Relaxed crystal structures

H2SO4 (C2/c), relaxed in r2SCAN+rVV10:
{"group": "C2/c", "cell": {"a": 8.151, "b": 4.54, "c": 8.455, "beta": 111.9}, "sites": [["H", "8f", 0.1262, 0.1499, 0.132], ["S", "4e", 0, 0.4355, 0.25], ["O", "8f", 0.0049, 0.2285, 0.1066], ["O", "8f", 0.1611, 0.401, 0.8209]]}

RbIO4 (I41/a), relaxed in r2SCAN+rVV10:
{"group": "I4_1/a", "origin": 2, "cell": {"a": 5.887, "c": 12.694}, "sites": [["I", "4a", 0, 0.25, 0.125], ["Rb", "4b", 0, 0.25, 0.625], ["O", "16f", 0.1303, 0.0378, 0.2038]]}
